Relaxed surfaces of BGa4Ni12 (Im-3m)

Miller indices refer to the conventional cell with roughly a = 7.2 Å. A slab's termination, or an adsorbate's site, needn't be the most stable one. Unless it was free, the lattice is the bulk crystal's, which may come from another functional.

A (111) slab (5 B, 20 Ga and 60 Ni atoms, net moment 10.3 μB), relaxed in r2SCAN with the first 50 atoms held:
85
Lattice="10.1463 0 0 5.0731 8.7869 0 0 0 23.3568" pbc="T T F"
Ga 0 0 5.726
Ga 5.073 0.016 5.727
Ga 2.55 4.386 5.727
Ga 7.596 4.386 5.727
Ni 10.146 4.247 5.791
Ni 8.751 6.663 5.791
Ni 11.541 6.663 5.791
Ni 2.535 0.028 5.874
Ni 7.611 0.028 5.874
Ni 1.292 2.181 5.874
Ni 3.803 2.196 5.905
Ni 6.343 2.196 5.905
Ni 8.854 2.181 5.874
Ni 5.073 4.395 5.905
Ni 3.83 6.578 5.874
Ni 6.316 6.578 5.874
B 10.146 5.858 6.743
Ni 1.338 0.772 7.835
Ni 8.809 0.772 7.835
Ni 5.073 7.242 7.835
Ni 3.818 0.725 7.861
Ni 6.329 0.725 7.861
Ni 2.536 2.944 7.861
Ga 5.073 2.929 7.891
Ni 7.61 2.944 7.861
Ga 10.146 2.937 7.891
Ni 3.792 5.119 7.861
Ni 6.354 5.119 7.861
Ni 8.825 5.095 7.919
Ni 11.467 5.095 7.919
Ga 7.616 7.319 7.891
Ga 12.676 7.319 7.891
Ni 10.146 7.383 7.919
B 0 0 8.903
Ni 5.073 1.384 9.882
Ga 2.537 1.464 9.939
Ga 7.61 1.464 9.939
Ni 3.735 3.701 9.882
Ni 6.411 3.701 9.882
Ni 8.878 3.661 9.939
Ni 11.415 3.661 9.939
Ga 5.073 5.858 9.939
Ni 7.61 5.858 9.939
Ga 10.146 5.858 9.939
Ni 12.683 5.858 9.939
Ni 8.878 8.055 9.939
Ni 11.415 8.055 9.939
Ni 10.146 1.545 9.996
Ni 6.411 8.015 9.996
Ni 13.882 8.015 9.996
B 5.073 2.929 10.972
Ga 0 0 12.018
Ni 3.734 2.156 12.04
Ni 6.412 2.156 12.04
Ni 8.891 2.199 12.02
Ni 11.402 2.199 12.02
Ni 10.146 4.331 11.953
Ga 7.616 4.397 11.985
Ga 12.677 4.397 11.985
Ni 5.073 4.476 12.04
Ni 6.349 6.6 12.02
Ni 8.824 6.621 11.953
Ni 11.469 6.621 11.953
Ni 13.943 6.6 12.02
Ni 7.605 8.775 12.02
Ga 10.146 8.78 11.985
Ni 12.687 8.775 12.02
B 10.146 5.858 13.124
Ni 1.315 0.759 14.047
Ni 3.805 0.759 14.005
Ni 6.341 0.759 14.005
Ni 8.832 0.759 14.047
Ni 2.56 2.916 14.005
Ni 7.587 2.916 14.005
Ni 3.828 5.112 14.005
Ni 6.319 5.112 14.005
Ni 5.073 7.269 14.047
Ga 10.146 2.937 14.13
Ni 8.757 5.056 14.088
Ni 11.536 5.056 14.088
Ga 7.616 7.319 14.13
Ga 12.676 7.319 14.13
Ni 10.146 7.462 14.088
Ga 5.073 2.929 14.168
B 0 0 15.093

A (111) slab (5 B, 20 Ga and 60 Ni atoms, net moment 10.2 μB), relaxed in r2SCAN with the first 35 atoms held:
85
Lattice="10.1463 0 0 5.0731 8.7869 0 0 0 23.3568" pbc="T T F"
B 0 0 5.772
Ga 5.073 2.929 6.669
Ga 10.146 2.933 6.73
Ga 7.613 7.321 6.73
Ga 12.679 7.321 6.73
Ni 1.314 0.759 6.816
Ni 3.803 0.754 6.836
Ni 6.343 0.754 6.836
Ni 8.832 0.759 6.816
Ni 2.555 2.917 6.836
Ni 7.592 2.917 6.836
Ni 3.825 5.116 6.836
Ni 6.322 5.116 6.836
Ni 8.766 5.061 6.766
Ni 11.527 5.061 6.766
Ni 5.073 7.269 6.816
Ni 10.146 7.452 6.766
B 10.146 5.858 7.752
Ga 0 0 8.847
Ni 2.537 0 8.847
Ga 5.073 0 8.847
Ni 7.61 0 8.847
Ni 1.268 2.197 8.847
Ni 3.735 2.157 8.79
Ni 6.411 2.157 8.79
Ni 8.878 2.197 8.847
Ga 2.537 4.393 8.847
Ga 7.61 4.393 8.847
Ni 5.073 4.474 8.79
Ni 3.805 6.59 8.847
Ni 6.341 6.59 8.847
Ni 10.146 4.313 8.903
Ni 8.808 6.63 8.903
Ni 11.484 6.63 8.903
B 5.073 2.929 9.882
Ni 10.146 1.55 10.841
Ni 6.415 8.012 10.841
Ni 13.877 8.012 10.841
Ga 2.539 1.466 10.91
Ga 7.607 1.466 10.91
Ni 8.877 3.663 10.921
Ni 11.416 3.663 10.921
Ga 5.073 5.855 10.91
Ni 7.611 5.856 10.921
Ga 10.146 5.858 10.917
Ni 12.682 5.856 10.921
Ni 8.88 8.055 10.921
Ni 11.412 8.055 10.921
Ni 5.073 1.386 10.981
Ni 3.737 3.7 10.981
Ni 6.409 3.7 10.981
B 0 0 11.92
Ni 8.825 5.095 12.942
Ni 11.468 5.095 12.942
Ni 10.146 7.384 12.942
Ni 3.816 0.725 12.996
Ni 6.33 0.725 12.996
Ni 1.333 0.769 13.007
Ni 8.814 0.769 13.007
Ni 2.536 2.942 12.996
Ga 5.073 2.929 12.969
Ni 7.61 2.942 12.996
Ga 10.146 2.934 12.961
Ni 3.793 5.12 12.996
Ni 6.353 5.12 12.996
Ni 5.073 7.248 13.007
Ga 7.614 7.32 12.961
Ga 12.678 7.32 12.961
B 10.146 5.858 14.117
Ni 2.533 0.03 14.975
Ni 7.614 0.03 14.975
Ni 1.292 2.179 14.975
Ni 3.803 2.195 14.952
Ni 6.344 2.195 14.952
Ni 8.854 2.179 14.975
Ni 5.073 4.396 14.952
Ni 3.832 6.579 14.975
Ni 6.314 6.579 14.975
Ga 0 0 15.118
Ga 5.073 0.015 15.129
Ni 10.146 4.244 15.063
Ga 2.55 4.386 15.129
Ga 7.596 4.386 15.129
Ni 8.748 6.665 15.063
Ni 11.544 6.665 15.063

A (111) slab with H2O added as an adsorbate (5 B, 20 Ga, 2 H, 60 Ni and 1 O atoms, net moment 10.9 μB), relaxed in r2SCAN with the first 50 atoms held:
88
Lattice="10.1463 0 0 5.0731 8.7869 0 0 0 23.3568" pbc="T T F"
Ga 0 0 5.726
Ga 5.073 0.016 5.727
Ga 2.55 4.386 5.727
Ga 7.596 4.386 5.727
Ni 10.146 4.247 5.791
Ni 8.751 6.663 5.791
Ni 11.541 6.663 5.791
Ni 2.535 0.028 5.874
Ni 7.611 0.028 5.874
Ni 1.292 2.181 5.874
Ni 3.803 2.196 5.905
Ni 6.343 2.196 5.905
Ni 8.854 2.181 5.874
Ni 5.073 4.395 5.905
Ni 3.83 6.578 5.874
Ni 6.316 6.578 5.874
B 10.146 5.858 6.743
Ni 1.338 0.772 7.835
Ni 8.809 0.772 7.835
Ni 5.073 7.242 7.835
Ni 3.818 0.725 7.861
Ni 6.329 0.725 7.861
Ni 2.536 2.944 7.861
Ga 5.073 2.929 7.891
Ni 7.61 2.944 7.861
Ga 10.146 2.937 7.891
Ni 3.792 5.119 7.861
Ni 6.354 5.119 7.861
Ni 8.825 5.095 7.919
Ni 11.467 5.095 7.919
Ga 7.616 7.319 7.891
Ga 12.676 7.319 7.891
Ni 10.146 7.383 7.919
B 0 0 8.903
Ni 5.073 1.384 9.882
Ga 2.537 1.464 9.939
Ga 7.61 1.464 9.939
Ni 3.735 3.701 9.882
Ni 6.411 3.701 9.882
Ni 8.878 3.661 9.939
Ni 11.415 3.661 9.939
Ga 5.073 5.858 9.939
Ni 7.61 5.858 9.939
Ga 10.146 5.858 9.939
Ni 12.683 5.858 9.939
Ni 8.878 8.055 9.939
Ni 11.415 8.055 9.939
Ni 10.146 1.545 9.996
Ni 6.411 8.015 9.996
Ni 13.882 8.015 9.996
B 5.073 2.929 10.972
Ga 0.002 0.001 12.018
Ni 3.734 2.156 12.042
Ni 6.41 2.156 12.042
Ni 8.887 2.204 12.012
Ni 11.402 2.196 12.023
Ni 10.146 4.33 11.96
Ga 7.615 4.397 11.991
Ga 12.676 4.396 11.991
Ni 5.072 4.473 12.042
Ni 6.352 6.595 12.013
Ni 8.823 6.622 11.961
Ni 11.468 6.621 11.96
Ni 13.943 6.598 12.016
Ni 7.603 8.776 12.024
Ga 10.145 8.78 11.991
Ni 12.686 8.776 12.016
B 10.145 5.857 13.137
Ni 3.789 0.754 14.006
Ni 6.349 0.754 14.007
Ni 8.853 0.75 14.04
Ni 2.548 2.904 14.006
Ni 7.592 2.909 14.007
Ni 3.828 5.121 14.007
Ni 6.315 5.12 14.007
Ni 5.075 7.29 14.042
Ni 1.273 0.736 14.068
Ga 10.143 2.922 14.142
Ni 8.753 5.054 14.099
Ni 11.536 5.051 14.099
Ga 7.602 7.323 14.142
Ga 12.685 7.323 14.13
Ni 10.142 7.464 14.099
Ga 5.071 2.928 14.173
B 15.187 8.766 15.228
O 15.004 8.671 16.807
H 9.086 0.327 17.014
H 4.758 7.724 17.017

A (111) slab with H2O added as an adsorbate (5 B, 20 Ga, 2 H, 60 Ni and 1 O atoms, net moment 9.8 μB), relaxed in r2SCAN with the first 50 atoms held:
88
Lattice="10.1463 0 0 5.0731 8.7869 0 0 0 23.3568" pbc="T T F"
Ga 0 0 5.726
Ga 5.073 0.016 5.727
Ga 2.55 4.386 5.727
Ga 7.596 4.386 5.727
Ni 10.146 4.247 5.791
Ni 8.751 6.663 5.791
Ni 11.541 6.663 5.791
Ni 2.535 0.028 5.874
Ni 7.611 0.028 5.874
Ni 1.292 2.181 5.874
Ni 3.803 2.196 5.905
Ni 6.343 2.196 5.905
Ni 8.854 2.181 5.874
Ni 5.073 4.395 5.905
Ni 3.83 6.578 5.874
Ni 6.316 6.578 5.874
B 10.146 5.858 6.743
Ni 1.338 0.772 7.835
Ni 8.809 0.772 7.835
Ni 5.073 7.242 7.835
Ni 3.818 0.725 7.861
Ni 6.329 0.725 7.861
Ni 2.536 2.944 7.861
Ga 5.073 2.929 7.891
Ni 7.61 2.944 7.861
Ga 10.146 2.937 7.891
Ni 3.792 5.119 7.861
Ni 6.354 5.119 7.861
Ni 8.825 5.095 7.919
Ni 11.467 5.095 7.919
Ga 7.616 7.319 7.891
Ga 12.676 7.319 7.891
Ni 10.146 7.383 7.919
B 0 0 8.903
Ni 5.073 1.384 9.882
Ga 2.537 1.464 9.939
Ga 7.61 1.464 9.939
Ni 3.735 3.701 9.882
Ni 6.411 3.701 9.882
Ni 8.878 3.661 9.939
Ni 11.415 3.661 9.939
Ga 5.073 5.858 9.939
Ni 7.61 5.858 9.939
Ga 10.146 5.858 9.939
Ni 12.683 5.858 9.939
Ni 8.878 8.055 9.939
Ni 11.415 8.055 9.939
Ni 10.146 1.545 9.996
Ni 6.411 8.015 9.996
Ni 13.882 8.015 9.996
B 5.065 2.925 10.977
Ni 10.142 4.333 11.94
Ni 8.821 6.628 11.95
Ni 11.469 6.619 11.944
Ni 2.537 0.001 12.012
Ni 6.412 2.148 12.031
Ni 8.887 2.191 12.007
Ni 11.412 2.211 12.047
Ga 2.533 4.38 12.005
Ga 7.616 4.398 11.984
Ni 5.083 4.479 12.035
Ni 6.352 6.608 12.021
Ni 13.941 6.596 12.017
Ga 5.072 8.786 12.012
Ga 10.149 8.779 11.983
Ni 12.69 8.769 12.018
Ni 3.724 2.191 12.088
B 10.141 5.859 13.112
Ni 1.316 0.727 14.035
Ni 3.822 0.714 13.996
Ni 6.349 0.746 13.996
Ni 8.838 0.748 14.049
Ni 7.588 2.912 13.995
Ni 3.839 5.112 13.993
Ni 6.327 5.113 14.004
Ni 5.07 7.261 14.047
Ga 5.114 2.919 14.143
Ga 10.104 2.935 14.071
Ni 11.531 5.049 14.062
Ni 8.762 5.056 14.09
Ga 7.624 7.305 14.133
Ga 12.677 7.308 14.125
Ni 10.164 7.443 14.101
Ni 2.579 2.868 14.169
B 5.083 8.775 15.099
O 2.532 2.878 16.267
H 2.001 2.096 16.481
H 12.143 3.638 16.533

A (111) slab with H2O added as an adsorbate (5 B, 20 Ga, 2 H, 60 Ni and 1 O atoms, net moment 10 μB), relaxed in r2SCAN with the first 35 atoms held:
88
Lattice="10.1463 0 0 5.0731 8.7869 0 0 0 23.3568" pbc="T T F"
B 0 0 5.772
Ga 5.073 2.929 6.669
Ga 10.146 2.933 6.73
Ga 7.613 7.321 6.73
Ga 12.679 7.321 6.73
Ni 1.314 0.759 6.816
Ni 3.803 0.754 6.836
Ni 6.343 0.754 6.836
Ni 8.832 0.759 6.816
Ni 2.555 2.917 6.836
Ni 7.592 2.917 6.836
Ni 3.825 5.116 6.836
Ni 6.322 5.116 6.836
Ni 8.766 5.061 6.766
Ni 11.527 5.061 6.766
Ni 5.073 7.269 6.816
Ni 10.146 7.452 6.766
B 10.146 5.858 7.752
Ga 0 0 8.847
Ni 2.537 0 8.847
Ga 5.073 0 8.847
Ni 7.61 0 8.847
Ni 1.268 2.197 8.847
Ni 3.735 2.157 8.79
Ni 6.411 2.157 8.79
Ni 8.878 2.197 8.847
Ga 2.537 4.393 8.847
Ga 7.61 4.393 8.847
Ni 5.073 4.474 8.79
Ni 3.805 6.59 8.847
Ni 6.341 6.59 8.847
Ni 10.146 4.313 8.903
Ni 8.808 6.63 8.903
Ni 11.484 6.63 8.903
B 5.073 2.929 9.882
Ni 10.146 1.549 10.839
Ni 6.415 8.011 10.838
Ni 13.878 8.011 10.838
Ga 2.539 1.466 10.908
Ga 7.607 1.466 10.909
Ni 8.873 3.662 10.918
Ni 11.418 3.662 10.916
Ga 5.074 5.85 10.917
Ni 7.606 5.852 10.925
Ga 10.146 5.86 10.909
Ni 12.687 5.852 10.923
Ni 8.88 8.056 10.917
Ni 11.413 8.057 10.917
Ni 5.073 1.391 10.986
Ni 3.741 3.701 10.988
Ni 6.404 3.701 10.99
B 5.073 8.784 11.918
Ni 8.826 5.097 12.931
Ni 11.466 5.098 12.929
Ni 10.147 7.386 12.935
Ni 3.817 0.723 12.988
Ni 6.328 0.725 12.991
Ni 1.331 0.766 13.005
Ni 8.814 0.765 13.005
Ni 2.532 2.939 12.987
Ni 7.612 2.94 12.992
Ga 10.146 2.931 12.954
Ga 5.072 2.95 13.002
Ni 3.808 5.105 13.028
Ni 6.341 5.105 13.032
Ni 5.074 7.241 13.001
Ga 7.613 7.317 12.954
Ga 12.678 7.317 12.953
B 10.147 5.861 14.108
Ni 3.785 2.181 14.937
Ni 6.358 2.182 14.944
Ni 2.534 0.034 14.973
Ni 7.612 0.031 14.974
Ni 1.288 2.179 14.972
Ni 8.857 2.178 14.971
Ni 3.823 6.615 14.969
Ni 6.318 6.615 14.971
Ga 5.072 0.018 15.133
Ga 10.145 0.013 15.124
Ni 10.143 4.248 15.057
Ni 5.08 4.42 15.101
Ga 7.63 4.393 15.1
Ga 12.661 4.394 15.083
Ni 8.752 6.673 15.056
Ni 11.539 6.674 15.059
O 5.097 4.297 17.228
H 4.666 3.464 17.462
H 4.496 4.994 17.525

A (111) slab with NH3 added as an adsorbate (5 B, 20 Ga, 3 H, 1 N and 60 Ni atoms, net moment 10.9 μB), relaxed in r2SCAN with the first 50 atoms held:
89
Lattice="10.1463 0 0 5.0731 8.7869 0 0 0 23.3568" pbc="T T F"
Ga 0 0 5.726
Ga 5.073 0.016 5.727
Ga 2.55 4.386 5.727
Ga 7.596 4.386 5.727
Ni 10.146 4.247 5.791
Ni 8.751 6.663 5.791
Ni 11.541 6.663 5.791
Ni 2.535 0.028 5.874
Ni 7.611 0.028 5.874
Ni 1.292 2.181 5.874
Ni 3.803 2.196 5.905
Ni 6.343 2.196 5.905
Ni 8.854 2.181 5.874
Ni 5.073 4.395 5.905
Ni 3.83 6.578 5.874
Ni 6.316 6.578 5.874
B 10.146 5.858 6.743
Ni 1.338 0.772 7.835
Ni 8.809 0.772 7.835
Ni 5.073 7.242 7.835
Ni 3.818 0.725 7.861
Ni 6.329 0.725 7.861
Ni 2.536 2.944 7.861
Ga 5.073 2.929 7.891
Ni 7.61 2.944 7.861
Ga 10.146 2.937 7.891
Ni 3.792 5.119 7.861
Ni 6.354 5.119 7.861
Ni 8.825 5.095 7.919
Ni 11.467 5.095 7.919
Ga 7.616 7.319 7.891
Ga 12.676 7.319 7.891
Ni 10.146 7.383 7.919
B 0 0 8.903
Ni 5.073 1.384 9.882
Ga 2.537 1.464 9.939
Ga 7.61 1.464 9.939
Ni 3.735 3.701 9.882
Ni 6.411 3.701 9.882
Ni 8.878 3.661 9.939
Ni 11.415 3.661 9.939
Ga 5.073 5.858 9.939
Ni 7.61 5.858 9.939
Ga 10.146 5.858 9.939
Ni 12.683 5.858 9.939
Ni 8.878 8.055 9.939
Ni 11.415 8.055 9.939
Ni 10.146 1.545 9.996
Ni 6.411 8.015 9.996
Ni 13.882 8.015 9.996
B 5.073 2.929 10.972
Ga 0 0 12.018
Ni 3.735 2.157 12.042
Ni 6.411 2.157 12.042
Ni 8.888 2.2 12.017
Ni 11.404 2.2 12.017
Ni 10.146 4.331 11.962
Ga 7.616 4.397 11.992
Ga 12.677 4.397 11.992
Ni 5.073 4.474 12.042
Ni 6.35 6.597 12.017
Ni 8.824 6.621 11.962
Ni 11.468 6.621 11.962
Ni 13.943 6.598 12.017
Ni 7.607 8.776 12.017
Ga 10.146 8.78 11.992
Ni 12.685 8.776 12.017
B 10.146 5.858 13.142
Ni 1.282 0.741 14.049
Ni 8.864 0.74 14.049
Ni 3.792 0.754 14.007
Ni 6.354 0.754 14.007
Ni 2.549 2.907 14.007
Ni 7.597 2.907 14.007
Ni 3.831 5.126 14.007
Ni 6.316 5.126 14.007
Ni 5.074 7.306 14.049
Ga 10.146 2.921 14.139
Ni 8.754 5.054 14.103
Ni 11.539 5.054 14.103
Ga 7.603 7.327 14.139
Ga 12.69 7.326 14.139
Ni 10.146 7.466 14.103
Ga 5.073 2.929 14.173
B 0 0 15.262
N 0 0 16.85
H 10.018 0.949 17.202
H 14.462 8.201 17.202
H 5.959 8.424 17.202
